Relaxed structures: Fm-3m PbF2(111) on R-3 MgPSe3(0001)

7 cells of PbF2(111) on 3 of MgPSe3(0001), with [12-3] along [10-10]; the film is strained by +0.4% and +0.4% in the plane and −0.4% along its normal. The learned potential PET-MAD placed the film on the substrate, for up to three pairs of terminations. DFT then relaxed up to 6 Å on each side of the interface, with the rest of the substrate held and the rest of the film rigid, and the same atoms of each slab alone.

The interface (84 F, 18 Mg, 18 P, 42 Pb and 54 Se atoms), relaxed in r2SCAN+rVV10:
216
Lattice="0 11.0709 0 -9.5877 -5.5354 0 0 0 51.2" pbc="T T F"
Se -8.503 -3.698 6.625
Se -5.344 -1.861 6.625
Se -8.533 0.018 6.625
Se -2.141 0.018 6.625
Se -5.307 1.837 6.625
Se -8.54 3.675 6.625
Se -2.148 3.675 6.625
Se -5.337 5.553 6.625
Se -2.111 7.373 6.625
P -6.393 -3.691 7.227
P -3.197 1.844 7.227
P -0.001 7.38 7.227
Mg -3.2 -1.844 8.332
Mg -6.395 0.001 8.349
Mg -0.004 0.001 8.349
Mg -6.395 3.691 8.332
Mg -0.004 3.691 8.332
Mg -3.2 5.537 8.349
P -6.393 -3.688 9.441
P -3.197 1.847 9.441
P -0.001 7.382 9.441
Se -7.456 -1.867 10.046
Se -4.244 0.017 10.047
Se -7.48 1.856 10.05
Se -1.088 1.856 10.05
Se -4.26 3.669 10.046
Se -7.44 5.552 10.047
Se -1.048 5.552 10.047
Se -4.284 7.391 10.05
Se -1.065 9.204 10.046
Se -8.553 -3.698 13.333
Se -5.318 -1.815 13.333
Se -8.501 -0.022 13.333
Se -2.109 -0.022 13.333
Se -5.357 1.837 13.333
Se -8.514 3.72 13.333
Se -2.122 3.72 13.333
Se -5.305 5.513 13.333
Se -2.161 7.373 13.333
P -6.392 0 13.937
P 0 0 13.937
P -3.196 5.535 13.937
Mg -6.392 -3.69 15.02
Mg -3.196 1.845 15.02
Mg 0 7.381 15.02
Mg -3.196 -1.845 15.07
Mg -6.392 3.69 15.07
Mg 0 3.69 15.07
P -6.392 0 16.153
P 0 0 16.153
P -3.196 5.535 16.153
Se -7.427 -1.837 16.757
Se -4.283 0.022 16.757
Se -7.465 1.815 16.757
Se -1.073 1.815 16.757
Se -4.231 3.698 16.757
Se -7.479 5.558 16.757
Se -1.087 5.558 16.757
Se -4.269 7.351 16.757
Se -1.035 9.234 16.757
Se -8.546 -3.663 20.074
Se -5.312 -1.875 20.057
Se -8.575 -0.008 20.064
Se -2.161 -0.021 20.069
Se -5.323 1.885 20.051
Se -8.515 3.673 20.057
Se -2.131 3.696 20.116
Se -5.345 5.527 20.1
Se -2.156 7.38 20.104
P -3.209 -1.853 20.684
P -6.406 3.691 20.671
P -0.013 3.695 20.696
Mg -6.397 0.005 21.722
Mg -6.408 -3.694 21.798
Mg -0.016 -0.01 21.764
Mg -3.201 1.853 21.802
Mg -0.025 7.375 21.803
Mg -3.217 5.536 21.858
P -9.58 -1.839 22.92
P -3.218 -1.836 22.906
P -6.421 3.675 22.891
Se -7.449 -1.828 23.46
Se -4.269 0.009 23.46
Se -7.466 1.83 23.451
Se -1.034 1.855 23.507
Se -7.496 5.493 23.486
Se -1.105 9.245 23.502
Se -4.331 3.677 23.554
Se -1.051 5.504 23.573
Se -4.28 7.427 23.558
F -1.754 7.098 26.318
F -8.647 -1.617 26.382
F -0.38 -0.037 26.366
F -3.075 3.097 26.371
F -5.846 6.261 26.36
F -4.505 -0.874 26.504
F -7.211 2.362 26.56
Pb -6.314 -2.422 27.007
Pb -9.064 0.742 27.006
Pb -4.936 1.538 27.015
Pb -0.848 2.322 27.024
Pb -7.69 4.725 27.025
Pb -3.573 5.495 26.986
Pb -2.187 9.432 27.018
F -8.127 -4.006 27.913
F -6.793 -0.073 27.891
F -2.653 0.75 27.914
F -9.553 3.136 27.904
F -5.35 3.929 27.898
F -1.283 4.745 27.906
F -4.039 7.815 27.898
F -6.306 -2.413 29.427
F -9.054 0.75 29.422
F -4.959 1.534 29.406
F -3.573 5.492 29.437
F -2.215 9.444 29.448
F -0.84 2.338 29.473
F -7.674 4.696 29.453
Pb -6.776 -0.047 30.339
Pb -9.507 3.118 30.35
Pb -5.398 3.917 30.346
Pb -4.031 7.86 30.344
Pb -8.145 -3.993 30.358
Pb -2.661 0.743 30.358
Pb -1.305 4.701 30.351
F -8.6 -1.626 31.192
F -4.491 -0.835 31.192
F -0.382 -0.044 31.192
F -7.23 2.328 31.192
F -3.121 3.119 31.192
F -5.861 6.282 31.192
F -1.752 7.073 31.192
F -8.143 -3.998 32.897
F -6.773 -0.044 32.897
F -2.664 0.747 32.897
F -9.513 3.119 32.897
F -5.404 3.91 32.897
F -1.295 4.701 32.897
F -4.034 7.864 32.897
Pb -8.602 -1.627 33.738
Pb -4.493 -0.836 33.738
Pb -0.384 -0.046 33.738
Pb -7.232 2.327 33.738
Pb -3.123 3.118 33.738
Pb -5.863 6.281 33.738
Pb -1.754 7.071 33.738
F -6.317 -2.417 34.581
F -9.056 0.747 34.581
F -4.947 1.537 34.581
F -0.838 2.328 34.581
F -7.687 4.7 34.581
F -3.578 5.491 34.581
F -2.208 9.445 34.581
F -8.6 -1.625 36.287
F -4.491 -0.835 36.287
F -0.382 -0.044 36.287
F -7.23 2.328 36.287
F -3.121 3.119 36.287
F -5.86 6.282 36.287
F -1.751 7.073 36.287
Pb -6.319 -2.418 37.128
Pb -9.058 0.745 37.128
Pb -4.949 1.536 37.128
Pb -0.84 2.327 37.128
Pb -7.689 4.699 37.128
Pb -3.58 5.49 37.128
Pb -2.21 9.444 37.128
F -8.143 -3.998 37.971
F -6.774 -0.044 37.971
F -2.665 0.747 37.971
F -9.513 3.119 37.971
F -5.404 3.91 37.971
F -1.295 4.7 37.971
F -4.034 7.864 37.971
F -6.317 -2.416 39.677
F -9.056 0.747 39.677
F -4.947 1.538 39.677
F -0.838 2.328 39.677
F -7.687 4.701 39.677
F -3.578 5.492 39.677
F -2.208 9.445 39.677
Pb -8.141 -3.998 40.541
Pb -6.771 -0.044 40.541
Pb -2.662 0.747 40.541
Pb -9.511 3.119 40.541
Pb -5.402 3.91 40.541
Pb -1.292 4.701 40.541
Pb -4.032 7.864 40.541
F -8.6 -1.625 41.46
F -4.491 -0.834 41.46
F -0.382 -0.044 41.46
F -7.23 2.329 41.46
F -3.121 3.119 41.46
F -5.86 6.282 41.46
F -1.751 7.073 41.46
F -8.144 -3.995 42.993
F -6.774 -0.041 42.993
F -2.665 0.75 42.993
F -9.514 3.122 42.993
F -5.405 3.913 42.993
F -1.296 4.704 42.993
F -4.035 7.867 42.993
Pb -8.6 -1.627 43.91
Pb -4.491 -0.836 43.91
Pb -0.382 -0.045 43.91
Pb -7.23 2.327 43.91
Pb -3.121 3.118 43.91
Pb -5.86 6.281 43.91
Pb -1.751 7.072 43.91
F -6.319 -2.41 44.551
F -9.059 0.753 44.551
F -4.95 1.544 44.551
F -0.841 2.335 44.551
F -7.689 4.707 44.551
F -3.58 5.498 44.551
F -2.21 9.452 44.551

The strained slab of Fm-3m PbF2(111) alone (84 F and 42 Pb atoms), relaxed in r2SCAN+rVV10:
126
Lattice="0 11.0709 0 -9.5877 -5.5354 0 0 0 32" pbc="T T F"
F -8.603 -1.633 6.929
F -4.5 -0.832 6.92
F -0.387 -0.042 6.928
F -7.231 2.335 6.944
F -3.127 3.122 6.93
F -5.863 6.287 6.929
F -1.755 7.073 6.946
Pb -9.058 0.749 7.544
Pb -6.324 -2.415 7.56
Pb -4.952 1.543 7.558
Pb -0.849 2.328 7.556
Pb -7.694 4.702 7.554
Pb -3.58 5.491 7.554
Pb -2.214 9.442 7.552
F -8.147 -3.994 8.464
F -6.772 -0.041 8.459
F -2.666 0.745 8.465
F -9.514 3.121 8.458
F -5.409 3.917 8.466
F -1.292 4.704 8.457
F -4.041 7.863 8.464
F -6.315 -2.412 9.978
F -9.058 0.747 9.972
F -4.947 1.543 9.98
F -0.844 2.331 9.976
F -7.684 4.706 9.973
F -3.575 5.491 9.978
F -2.213 9.448 9.976
Pb -8.149 -3.996 10.905
Pb -6.779 -0.038 10.901
Pb -2.666 0.748 10.905
Pb -9.514 3.122 10.899
Pb -5.409 3.914 10.906
Pb -1.294 4.704 10.899
Pb -4.037 7.862 10.905
F -8.604 -1.623 11.755
F -4.495 -0.833 11.755
F -0.386 -0.042 11.755
F -7.234 2.33 11.755
F -3.125 3.121 11.755
F -5.864 6.284 11.755
F -1.755 7.075 11.755
F -8.147 -3.996 13.461
F -6.777 -0.042 13.461
F -2.668 0.749 13.461
F -9.516 3.121 13.461
F -5.407 3.912 13.461
F -1.298 4.703 13.461
F -4.038 7.866 13.461
Pb -8.605 -1.625 14.302
Pb -4.497 -0.834 14.302
Pb -0.387 -0.043 14.302
Pb -7.236 2.329 14.302
Pb -3.127 3.12 14.302
Pb -5.866 6.283 14.302
Pb -1.757 7.074 14.302
F -6.321 -2.414 15.145
F -9.06 0.749 15.145
F -4.951 1.54 15.145
F -0.842 2.33 15.145
F -7.69 4.703 15.145
F -3.581 5.494 15.145
F -2.212 9.447 15.145
F -8.603 -1.623 16.851
F -4.494 -0.832 16.851
F -0.385 -0.042 16.851
F -7.234 2.331 16.851
F -3.125 3.121 16.851
F -5.864 6.285 16.851
F -1.755 7.075 16.851
Pb -6.323 -2.416 17.692
Pb -9.062 0.747 17.692
Pb -4.953 1.538 17.692
Pb -0.844 2.329 17.692
Pb -7.692 4.701 17.692
Pb -3.583 5.492 17.692
Pb -2.214 9.446 17.692
F -8.147 -3.996 18.535
F -6.777 -0.042 18.535
F -2.668 0.749 18.535
F -9.517 3.121 18.535
F -5.408 3.912 18.535
F -1.299 4.703 18.535
F -4.038 7.866 18.535
F -6.321 -2.414 20.24
F -9.06 0.749 20.24
F -4.951 1.54 20.24
F -0.842 2.331 20.24
F -7.69 4.703 20.24
F -3.581 5.494 20.24
F -2.212 9.448 20.24
Pb -8.144 -3.995 21.105
Pb -6.775 -0.042 21.105
Pb -2.666 0.749 21.105
Pb -9.514 3.122 21.105
Pb -5.405 3.912 21.105
Pb -1.296 4.703 21.105
Pb -4.035 7.866 21.105
F -8.603 -1.623 22.024
F -4.494 -0.832 22.024
F -0.385 -0.042 22.024
F -7.234 2.331 22.024
F -3.125 3.122 22.024
F -5.864 6.285 22.024
F -1.755 7.076 22.024
F -8.148 -3.993 23.556
F -6.778 -0.039 23.556
F -2.669 0.752 23.556
F -9.517 3.124 23.556
F -5.408 3.915 23.556
F -1.299 4.706 23.556
F -4.039 7.869 23.556
Pb -8.603 -1.625 24.474
Pb -4.494 -0.834 24.474
Pb -0.385 -0.043 24.474
Pb -7.234 2.329 24.474
Pb -3.124 3.12 24.474
Pb -5.864 6.283 24.474
Pb -1.755 7.074 24.474
F -6.323 -2.408 25.115
F -9.062 0.756 25.115
F -4.953 1.546 25.115
F -0.844 2.337 25.115
F -7.693 4.71 25.115
F -3.584 5.5 25.115
F -2.214 9.454 25.115
